Relaxed structures from a DFT study of interstitial O in a stack of monoclinic HfO2(010) between W(110) electrodes with 5.6 more O per nm²

They can include metastable forms and reference structures, such as a clean host or a free molecule. Learned potentials proposed many of the starting structures, and made any amorphous part.

A periodic cell (Hf56O125W75), relaxed in r2SCAN:
256
Lattice="10.59 0 0 -1.6816 10.0883 0 -0.566 0.2273 30.3975" pbc="T T T"
W 2.515 0.905 0.045
W 5.683 6.887 0.002
W 10.464 0.088 0.128
W 2.668 3.524 0.068
W 0.264 5.514 0.089
W 3.063 8.84 0.07
W 6.402 0.476 2.14
W 4.452 7.881 2.147
W 9.106 1.149 2.22
W 3.964 2.491 2.229
W 6.659 3.161 2.165
W 9.36 3.828 2.212
W 1.458 4.501 2.248
W 4.192 5.184 2.194
W 6.893 5.853 2.17
W -1.003 6.535 2.206
W 1.698 7.183 2.249
W 7.159 8.543 2.184
W 1.996 9.877 2.201
W 1.219 1.827 2.264
W -0.719 9.219 2.251
W 5.171 1.48 4.393
W 7.872 2.147 4.435
W 2.709 3.495 4.436
W 5.432 4.165 4.414
W 8.14 4.844 4.448
W 2.971 6.185 4.414
W 5.677 6.852 4.42
W 8.388 7.527 4.448
W 3.229 8.883 4.414
W 5.93 9.541 4.427
W 10.32 0.131 4.464
W 2.433 0.804 4.451
W -0.022 2.829 4.457
W 0.244 5.507 4.491
W 0.501 8.199 4.455
W 3.92 2.47 6.617
W 6.652 3.165 6.649
W 4.191 5.147 6.633
W 2.041 9.881 6.623
W 6.391 0.447 6.676
W 9.109 1.142 6.707
W 1.215 1.811 6.657
W 9.355 3.83 6.739
W 1.462 4.489 6.67
W 6.919 5.838 6.658
W 1.761 7.197 6.676
W 4.446 7.846 6.667
W 7.161 8.538 6.688
W -0.738 9.19 6.712
W -0.994 6.503 6.76
W 2.428 0.763 8.82
W 5.153 1.534 8.815
W 5.335 4.17 8.769
W 2.933 6.06 8.842
W 5.61 6.888 8.78
W 0.634 8.247 8.754
W 5.867 9.589 8.828
W 10.342 0.15 8.883
W 7.766 2.128 8.904
W 2.678 3.369 8.898
W 0.387 5.495 8.947
W 0.004 2.845 8.958
W 8.059 4.797 8.988
W 8.232 7.491 9.011
W 3.19 8.829 8.985
O -0.454 7.152 10.113
O 4.919 8.308 10.199
O -0.755 4.486 10.302
O 4.72 5.701 10.417
O 8.198 8.943 10.509
O 7.828 0.737 10.596
O -0.256 1.514 10.641
O 7.809 3.373 10.629
O 1.837 5.867 10.654
O 7.686 6.218 10.708
O 2.423 0.644 10.84
O 5.107 0.875 10.757
O 2.079 8.492 10.762
O 3.091 3.314 10.911
Hf 6.55 2.06 11.605
Hf 1.449 2.204 11.626
Hf 5.968 7.136 11.679
Hf 0.734 7.241 11.8
Hf 9.339 0.089 12.015
Hf 3.197 4.97 12.032
Hf 8.433 4.814 12.056
Hf 2.242 10.099 12.148
O 6.665 3.877 12.716
O 1.432 3.967 12.692
O 6.036 8.909 12.65
O 0.646 8.905 12.89
O -0.683 6.231 12.974
O 4.638 6.317 13.016
O 0.127 1.263 13.127
O 5.38 1.29 13.221
O 8.012 1.337 13.152
O 7.247 6.277 13.221
O 1.998 6.352 13.21
O 2.73 1.356 13.274
O 9.359 3.83 13.548
O 3.317 8.884 13.471
O 8.54 8.92 13.502
O 4.044 3.91 13.593
Hf 0.528 4.899 14.226
Hf 5.811 4.919 14.245
Hf 4.989 9.958 14.18
Hf -0.364 9.999 14.268
Hf 9.351 2.131 14.668
Hf 4.048 2.178 14.721
Hf 3.246 7.224 14.677
Hf 8.522 7.216 14.651
O 0.565 3.092 15.177
O -0.35 8.232 15.337
O 5.007 8.235 15.288
O 5.803 3.209 15.357
O 7.932 0.748 15.679
O 2.623 0.769 15.741
O -0.844 5.786 15.743
O 1.824 5.833 15.658
O 7.1 5.795 15.72
O -0.016 0.743 15.816
O 5.29 0.747 15.792
O 4.454 5.817 15.773
O 2.319 8.251 16.138
O 3.107 3.228 16.207
O 8.501 3.177 16.187
O 7.618 8.241 16.151
Hf 1.397 2.136 16.834
Hf 6.721 2.132 16.835
Hf 0.574 7.165 16.82
Hf 5.887 7.187 16.826
Hf 8.459 4.931 17.268
Hf 3.181 4.972 17.273
Hf 2.324 9.972 17.266
Hf 7.604 9.977 17.276
O 0.813 4.144 17.413
O 6.73 3.885 17.902
O 0.571 8.905 17.916
O 5.86 8.929 17.907
O 0.132 1.305 18.32
O 5.441 1.27 18.302
O 4.58 6.327 18.286
O -0.75 6.352 18.295
O 2.797 1.238 18.367
O 8.071 1.269 18.379
O 1.792 3.68 18.428
O 1.929 6.298 18.355
O 7.22 6.333 18.375
O 4.171 3.868 18.7
O 3.222 8.923 18.755
O 8.494 8.949 18.772
O 9.247 3.916 18.86
Hf 5.822 4.924 19.416
Hf -0.324 9.972 19.419
Hf 4.962 9.973 19.427
Hf 0.41 4.952 19.479
Hf 4.066 2.151 19.846
Hf 9.321 2.147 19.903
Hf 3.204 7.195 19.857
Hf 8.491 7.212 19.864
O 5.79 3.2 20.538
O -0.346 8.242 20.511
O 4.956 8.24 20.514
O 0.398 3.222 20.598
O 2.623 0.75 20.877
O 7.914 0.747 20.911
O 1.762 5.824 20.862
O 4.429 5.806 20.948
O 7.079 5.821 20.897
O -0.024 0.753 21.004
O 5.271 0.763 20.977
O -0.868 5.815 20.969
O 3.089 3.212 21.261
O 2.301 8.256 21.338
O 8.394 3.187 21.37
O 7.606 8.255 21.374
Hf 1.395 2.125 22.018
Hf 6.691 2.138 22.042
Hf 0.571 7.195 22.017
Hf 5.867 7.206 22.021
Hf 3.145 4.93 22.407
Hf 8.433 4.937 22.463
Hf 2.323 9.985 22.457
Hf 7.598 9.979 22.496
O 1.433 3.866 23.085
O 6.712 3.874 23.131
O 0.572 8.921 23.138
O 5.859 8.929 23.147
O 2.771 1.287 23.488
O 5.418 1.269 23.526
O -0.722 6.342 23.477
O 1.948 6.335 23.481
O 4.588 6.342 23.475
O 0.116 1.243 23.557
O 8.052 1.268 23.582
O 7.234 6.336 23.564
O 4.085 3.889 23.841
O 9.345 3.862 23.885
O 3.23 8.922 23.936
O 8.48 8.914 24.007
Hf 0.503 4.926 24.54
Hf 5.808 4.963 24.574
Hf -0.355 9.915 24.603
Hf 4.935 9.95 24.658
Hf 3.975 2.191 25.006
Hf 3.251 7.165 25.029
Hf 9.273 2.159 25.083
Hf 8.516 7.177 25.124
O 0.387 3.22 25.647
O 5.618 3.321 25.762
O 4.939 8.239 25.8
O -0.389 8.27 25.844
O 1.85 5.775 25.93
O 2.537 0.786 25.957
O 7.817 0.775 26.115
O -0.803 5.78 26.073
O 4.486 5.807 26.133
O 7.138 5.772 26.056
O 5.175 0.897 26.283
O 2.94 3.231 26.35
O 8.196 3.263 26.374
O 2.262 8.315 26.394
O -0.196 0.86 26.494
O 7.495 8.265 26.582
Hf 0.764 7.014 27.143
Hf 6.563 2.343 27.248
Hf 5.947 6.994 27.215
Hf 1.221 2.341 27.287
Hf 2.032 10.009 27.44
Hf 3.488 4.714 27.694
Hf 8.837 4.779 27.708
Hf 7.356 9.96 27.671
O -0.526 3.168 28.29
O 2.305 1.045 28.449
O 2.429 6.351 28.401
O 1.911 3.791 28.501
O -0.242 5.937 28.49
O 7.487 1.057 28.644
O 4.794 3.044 28.555
O 7.652 6.344 28.649
O 1.014 8.57 28.614
O 7.291 3.711 28.714
O 5.06 5.775 28.691
O 5.754 8.454 28.697
O -1.814 9.021 29.018
O 3.377 10.249 29.028
W -0.529 2.988 30.275
W -0.102 8.475 30.336
W 5.441 9.808 30.284
W 4.607 1.77 30.355
W 7.448 2.353 30.38
W 4.833 4.391 30.355
W 7.589 5.043 30.378
W 2.391 6.421 30.39
W 7.868 7.67 30.364

A periodic cell (Hf56O125W75), relaxed in r2SCAN:
256
Lattice="10.59 0 0 -1.6816 10.0883 0 -0.566 0.2273 30.3975" pbc="T T T"
W 2.519 0.908 0.042
W 5.657 6.87 0.035
W 2.669 3.529 0.07
W 0.238 5.529 0.091
W 3.07 8.841 0.075
W 10.477 0.121 0.154
W 6.401 0.484 2.154
W 9.104 1.158 2.223
W 3.961 2.498 2.232
W 6.656 3.17 2.16
W 9.353 3.838 2.213
W 4.182 5.186 2.211
W 6.892 5.863 2.161
W -1.012 6.549 2.213
W 1.687 7.19 2.247
W 4.439 7.885 2.167
W 7.147 8.552 2.18
W -0.728 9.223 2.25
W 1.991 9.881 2.205
W 1.22 1.837 2.275
W 1.451 4.51 2.251
W 5.165 1.488 4.4
W 7.87 2.156 4.444
W 2.705 3.504 4.445
W 5.429 4.175 4.419
W 2.963 6.193 4.425
W 5.674 6.861 4.43
W 8.383 7.533 4.448
W 3.222 8.891 4.425
W 5.926 9.549 4.436
W 10.316 0.138 4.469
W 2.431 0.812 4.454
W -0.026 2.84 4.458
W 8.135 4.851 4.452
W 0.239 5.519 4.491
W 0.499 8.208 4.464
W 3.92 2.482 6.625
W 6.65 3.173 6.649
W 4.188 5.159 6.646
W 2.04 9.889 6.638
W 6.386 0.453 6.687
W 9.108 1.149 6.713
W 1.211 1.821 6.656
W 9.354 3.839 6.743
W 1.458 4.501 6.677
W 6.915 5.844 6.665
W 1.76 7.21 6.695
W 4.437 7.856 6.685
W 7.168 8.55 6.692
W -0.735 9.199 6.714
W -0.996 6.512 6.764
W 2.418 0.783 8.82
W 5.162 1.557 8.81
W 5.325 4.185 8.795
W 5.61 6.897 8.774
W 0.65 8.262 8.784
W 5.884 9.579 8.823
W 10.362 0.158 8.9
W 7.754 2.139 8.906
W 2.661 3.383 8.908
W 2.931 6.083 8.858
W 0.002 2.861 8.959
W 8.055 4.79 8.994
W 0.389 5.508 8.966
W 8.252 7.491 9.002
W 3.188 8.912 9.066
O -0.47 7.154 10.11
O 4.959 8.293 10.203
O -0.767 4.481 10.29
O 4.709 5.695 10.354
O 7.838 0.734 10.549
O 8.188 8.96 10.481
O -0.255 1.512 10.632
O 7.808 3.341 10.614
O 5.154 0.635 10.657
O 1.8 5.872 10.658
O 7.662 6.206 10.668
O 1.995 8.473 10.746
O 2.436 0.692 10.822
O 3.044 3.334 10.907
Hf 6.521 2.015 11.598
Hf 1.419 2.202 11.678
Hf 5.946 7.114 11.724
Hf 0.678 7.233 11.853
Hf 7.646 10.155 12.048
Hf 8.403 4.79 12.07
Hf 3.134 4.962 12.083
Hf 2.198 10.066 12.157
O 6.61 3.869 12.643
O 6.016 8.892 12.639
O 1.392 3.957 12.73
O 0.59 8.918 12.889
O -0.73 6.219 12.973
O 4.599 6.3 12.983
O 0.099 1.273 13.135
O 5.316 1.258 13.132
O 7.971 1.322 13.104
O 7.225 6.255 13.184
O 1.946 6.35 13.249
O 2.679 1.338 13.271
O 9.351 3.8 13.515
O 3.272 8.842 13.451
O 8.507 8.915 13.49
O 3.979 3.908 13.584
Hf 4.933 9.936 14.188
Hf 0.479 4.91 14.298
Hf 5.788 4.889 14.255
Hf -0.41 10.021 14.351
Hf 9.293 2.106 14.684
Hf 3.961 2.169 14.731
Hf 3.219 7.212 14.727
Hf 8.493 7.193 14.677
O 5.775 3.115 15.183
O 0.482 3.18 15.333
O -0.38 8.234 15.346
O 4.969 8.23 15.285
O 7.871 0.716 15.624
O 5.216 0.719 15.748
O -0.861 5.8 15.747
O 1.795 5.778 15.731
O 4.47 5.81 15.735
O 7.101 5.803 15.655
O -0.11 0.754 15.792
O 2.536 0.803 15.791
O 8.339 3.168 16.053
O 2.273 8.265 16.121
O 7.599 8.252 16.127
O 3.147 3.226 16.207
Hf 6.633 2.108 16.762
Hf 0.565 7.17 16.836
Hf 5.919 7.154 16.842
Hf 1.287 2.316 17.015
Hf 8.46 4.772 17.33
Hf 3.309 4.938 17.34
Hf 2.253 9.992 17.286
Hf 7.6 9.951 17.303
O 6.471 3.956 17.571
O 0.566 8.896 17.936
O 5.859 8.93 17.901
O -0.529 3.588 18
O 1.822 3.847 18.201
O 0.113 1.172 18.338
O 5.394 1.273 18.278
O 8.03 1.312 18.289
O -0.682 6.255 18.32
O 1.988 6.345 18.331
O 4.65 6.328 18.306
O 7.264 6.367 18.323
O 2.75 1.27 18.414
O 3.223 8.929 18.743
O 4.236 3.882 18.803
O 8.51 8.865 18.753
O 8.14 4.118 19.297
Hf 6.037 4.809 19.399
Hf 0.587 4.944 19.36
Hf 4.961 9.993 19.402
Hf -0.357 9.963 19.453
Hf 9.24 2.427 19.697
Hf 3.285 7.191 19.838
Hf 4.071 2.152 19.855
Hf 8.534 7.14 19.854
O 0.416 3.24 20.476
O -0.328 8.212 20.519
O 4.984 8.266 20.508
O 5.858 3.135 20.554
O 1.848 5.812 20.837
O 2.637 0.739 20.905
O 7.923 0.756 20.856
O 7.123 5.855 20.948
O 5.279 0.743 20.982
O 0.014 0.76 21.002
O -0.791 5.773 20.982
O 4.502 5.809 20.976
O 3.102 3.202 21.285
O 2.338 8.239 21.341
O 7.637 8.261 21.357
O 8.55 3.072 21.548
Hf 1.371 2.139 21.964
Hf 6.751 2.106 22.047
Hf 0.609 7.168 21.978
Hf 5.898 7.213 21.994
Hf 3.186 4.937 22.375
Hf 8.483 4.918 22.426
Hf 2.335 9.973 22.432
Hf 7.626 10.012 22.407
O 1.407 3.89 23.039
O 6.73 3.874 23.11
O 0.602 8.899 23.129
O 5.882 8.932 23.14
O 2.778 1.285 23.491
O 5.445 1.261 23.545
O 1.99 6.325 23.492
O -0.685 6.358 23.486
O 4.628 6.355 23.501
O 8.078 1.244 23.604
O 0.135 1.273 23.556
O 7.271 6.332 23.579
O 4.101 3.897 23.852
O 9.346 3.915 23.962
O 3.257 8.921 23.956
O 8.51 8.938 23.986
Hf 0.541 4.939 24.521
Hf 5.85 4.96 24.543
Hf -0.324 9.922 24.55
Hf 4.976 9.93 24.629
Hf 4.009 2.189 24.972
Hf 9.31 2.177 25.04
Hf 3.285 7.159 25.015
Hf 8.553 7.188 25.072
O 0.435 3.231 25.64
O 5.661 3.322 25.761
O -0.359 8.29 25.84
O 4.962 8.251 25.857
O 2.547 0.8 25.967
O 1.885 5.775 25.955
O 7.834 0.785 26.121
O -0.77 5.801 26.084
O 4.523 5.807 26.141
O 7.172 5.777 26.069
O 5.189 0.914 26.316
O 2.992 3.235 26.356
O 8.24 3.249 26.396
O 2.285 8.314 26.415
O -0.16 0.886 26.499
O 7.51 8.281 26.576
Hf 0.77 7.03 27.125
Hf 1.284 2.345 27.243
Hf 6.599 2.332 27.221
Hf 5.985 6.979 27.198
Hf 2.053 10.014 27.42
Hf 7.406 9.988 27.61
Hf 3.495 4.74 27.673
Hf 8.869 4.784 27.683
O -0.489 3.174 28.303
O 2.429 6.354 28.422
O 2.334 1.052 28.471
O 1.94 3.782 28.505
O -0.23 5.964 28.502
O 7.526 1.033 28.65
O 4.803 3.055 28.599
O 7.688 6.325 28.633
O 1.031 8.579 28.646
O 7.315 3.706 28.727
O 5.069 5.782 28.698
O 5.974 8.365 28.877
O -1.814 9.065 29.003
O 3.414 10.229 29.035
W -0.514 3.005 30.263
W 7.824 7.693 30.281
W -0.125 8.484 30.326
W 5.397 9.834 30.304
W 4.618 1.763 30.352
W 7.467 2.351 30.372
W 4.828 4.387 30.354
W 7.6 5.056 30.365
W 2.393 6.424 30.393

A periodic cell (Hf56O125W75), relaxed in r2SCAN:
256
Lattice="10.59 0 0 -1.6816 10.0883 0 -0.566 0.2273 30.3975" pbc="T T T"
W 2.517 0.908 0.043
W 2.958 6.198 -0.003
W 5.659 6.869 0.03
W 2.668 3.531 0.068
W 0.238 5.527 0.091
W 3.071 8.841 0.072
W 10.476 0.117 0.151
W 6.401 0.483 2.15
W 9.105 1.157 2.223
W 3.962 2.497 2.231
W 6.656 3.168 2.157
W 9.354 3.836 2.212
W 4.184 5.186 2.208
W 6.892 5.862 2.16
W -1.012 6.548 2.211
W 1.689 7.19 2.245
W 4.441 7.885 2.164
W 7.149 8.552 2.179
W -0.726 9.222 2.248
W 1.992 9.88 2.203
W 1.221 1.836 2.273
W 1.452 4.51 2.251
W 5.168 1.488 4.397
W 7.871 2.155 4.441
W 2.707 3.504 4.442
W 5.431 4.174 4.416
W 8.137 4.851 4.45
W 2.966 6.193 4.422
W 5.677 6.861 4.428
W 8.385 7.534 4.447
W 3.226 8.891 4.422
W 5.929 9.549 4.433
W 10.318 0.139 4.467
W 2.433 0.812 4.452
W -0.024 2.839 4.458
W 0.241 5.519 4.489
W 0.502 8.208 4.461
W 3.924 2.481 6.622
W 6.654 3.173 6.649
W 4.192 5.158 6.642
W 2.045 9.89 6.631
W 6.391 0.454 6.686
W 9.11 1.15 6.714
W 1.215 1.822 6.654
W 9.356 3.84 6.741
W 1.462 4.502 6.675
W 6.919 5.844 6.662
W 1.764 7.21 6.69
W 4.445 7.855 6.681
W 7.171 8.549 6.692
W -0.731 9.2 6.711
W -0.992 6.512 6.761
W 2.428 0.781 8.821
W 5.165 1.548 8.811
W 5.331 4.183 8.784
W 5.618 6.895 8.775
W 0.649 8.264 8.775
W 5.881 9.586 8.827
W 10.368 0.162 8.891
W 7.753 2.144 8.913
W 2.67 3.381 8.907
W 2.938 6.081 8.853
W 0.004 2.863 8.955
W 8.064 4.792 8.995
W 0.392 5.509 8.964
W 8.256 7.49 8.997
W 3.194 8.887 9.044
O -0.457 7.159 10.107
O 4.955 8.294 10.201
O -0.767 4.484 10.285
O 4.716 5.695 10.365
O 8.19 8.96 10.467
O 7.837 0.744 10.554
O -0.25 1.515 10.617
O 7.794 3.362 10.626
O 1.822 5.885 10.641
O 5.155 0.727 10.7
O 7.656 6.214 10.669
O 2.029 8.492 10.743
O 2.444 0.684 10.816
O 3.078 3.326 10.898
Hf 6.543 2.028 11.634
Hf 1.432 2.202 11.668
Hf 5.948 7.121 11.73
Hf 0.702 7.245 11.85
Hf 7.654 10.147 12.035
Hf 8.413 4.809 12.079
Hf 3.159 4.959 12.069
Hf 2.218 10.089 12.167
O 6.023 8.895 12.637
O 6.635 3.858 12.707
O 1.391 3.989 12.654
O -0.713 6.215 12.931
O 0.61 8.932 12.884
O 4.615 6.3 13
O 0.114 1.251 13.1
O 7.985 1.312 13.12
O 5.335 1.29 13.182
O 7.231 6.265 13.194
O 1.972 6.355 13.226
O 2.703 1.372 13.257
O 9.348 3.804 13.518
O 3.292 8.861 13.459
O 8.52 8.922 13.477
O 3.997 3.912 13.599
Hf 4.942 9.949 14.216
Hf 0.506 4.88 14.275
Hf 5.796 4.903 14.283
Hf -0.375 10.044 14.359
Hf 9.347 2.092 14.657
Hf 3.233 7.204 14.716
Hf 8.5 7.232 14.661
Hf 3.976 2.176 14.761
O 0.59 3.055 15.115
O 4.997 8.223 15.281
O -0.368 8.257 15.34
O 5.748 3.197 15.358
O 5.267 0.732 15.75
O 7.896 0.727 15.663
O 2.626 0.784 15.743
O -0.855 5.846 15.651
O 1.819 5.779 15.687
O 7.116 5.791 15.687
O -0.077 0.737 15.805
O 4.474 5.818 15.772
O 8.464 3.14 16.099
O 2.298 8.244 16.118
O 7.607 8.254 16.142
O 3.06 3.275 16.198
Hf 6.709 2.126 16.823
Hf 0.572 7.143 16.824
Hf 5.93 7.164 16.837
Hf 1.288 2.466 17.021
O 0.096 4.116 17.346
Hf 8.642 4.819 17.267
Hf 2.275 9.98 17.253
Hf 7.601 9.98 17.292
Hf 3.244 4.95 17.357
O 6.835 3.871 17.845
O 0.572 8.885 17.914
O 5.863 8.92 17.909
O 5.415 1.256 18.265
O 1.962 6.297 18.309
O 4.638 6.324 18.315
O 7.283 6.325 18.348
O -0.706 6.384 18.31
O 2.774 1.212 18.37
O 0.091 1.312 18.359
O 8.048 1.271 18.375
O 2.047 3.663 18.577
O 4.416 3.836 18.575
O 3.219 8.905 18.734
O 8.507 8.937 18.761
O 9.062 3.987 19.107
Hf 0.485 4.798 19.327
Hf 5.961 4.907 19.366
Hf -0.331 9.976 19.397
Hf 4.927 9.974 19.405
Hf 4.014 2.232 19.766
Hf 3.226 7.182 19.84
Hf 8.555 7.171 19.84
Hf 9.282 2.142 19.922
O 5.848 3.195 20.509
O -0.331 8.255 20.515
O 4.947 8.254 20.527
O 0.415 3.165 20.569
O 1.81 5.808 20.828
O 7.885 0.732 20.913
O 2.595 0.751 20.886
O 5.227 0.793 20.942
O 4.48 5.793 20.943
O 7.135 5.81 20.907
O -0.04 0.734 21.027
O -0.818 5.811 20.997
O 3.136 3.2 21.299
O 2.314 8.248 21.326
O 7.611 8.246 21.36
O 8.448 3.112 21.502
Hf 1.393 2.116 22
Hf 6.674 2.142 22.023
Hf 0.59 7.16 21.959
Hf 5.889 7.195 21.982
Hf 3.163 4.94 22.369
Hf 8.468 4.936 22.434
Hf 2.317 9.987 22.407
Hf 7.599 9.962 22.472
O 1.431 3.872 23.067
O 6.704 3.881 23.12
O 0.588 8.901 23.122
O 5.871 8.9 23.159
O 2.78 1.273 23.499
O 5.425 1.266 23.529
O 1.967 6.33 23.487
O -0.699 6.35 23.497
O 4.607 6.352 23.478
O 0.127 1.246 23.573
O 8.055 1.242 23.601
O 7.259 6.328 23.568
O 4.085 3.904 23.858
O 9.352 3.887 23.925
O 3.243 8.927 23.934
O 8.502 8.914 24.006
Hf 0.533 4.933 24.519
Hf 5.824 4.963 24.546
Hf -0.324 9.902 24.561
Hf 4.953 9.94 24.626
Hf 3.995 2.195 24.975
Hf 9.297 2.17 25.041
Hf 3.266 7.168 25.001
Hf 8.543 7.167 25.087
O 0.414 3.229 25.647
O 5.644 3.327 25.767
O 1.875 5.773 25.95
O -0.374 8.275 25.85
O 4.942 8.257 25.852
O 2.534 0.798 25.969
O 7.822 0.782 26.121
O -0.782 5.784 26.087
O 4.503 5.817 26.133
O 7.151 5.78 26.062
O 5.18 0.911 26.302
O 2.975 3.233 26.356
O 8.227 3.253 26.387
O 2.268 8.316 26.4
O -0.175 0.883 26.506
O 7.498 8.277 26.576
Hf 0.765 7.022 27.127
Hf 1.269 2.342 27.247
Hf 6.591 2.331 27.219
Hf 5.967 6.986 27.192
Hf 2.043 10.013 27.418
Hf 7.392 9.982 27.615
Hf 3.482 4.744 27.667
Hf 8.865 4.772 27.693
O -0.499 3.168 28.304
O 2.423 6.356 28.417
O 2.329 1.053 28.47
O 1.931 3.783 28.503
O -0.234 5.957 28.502
O 4.795 3.051 28.598
O 7.684 6.324 28.633
O 1.025 8.579 28.638
O 7.517 1.034 28.65
O 7.306 3.701 28.725
O 5.061 5.78 28.69
O 5.961 8.371 28.864
O -1.817 9.062 29.003
O 3.401 10.237 29.029
W 4.611 1.765 30.347
W -0.516 3.002 30.27
W 4.823 4.389 30.349
W 7.826 7.689 30.28
W -0.124 8.482 30.324
W 5.406 9.829 30.307
W 7.464 2.349 30.371
W 7.596 5.054 30.365
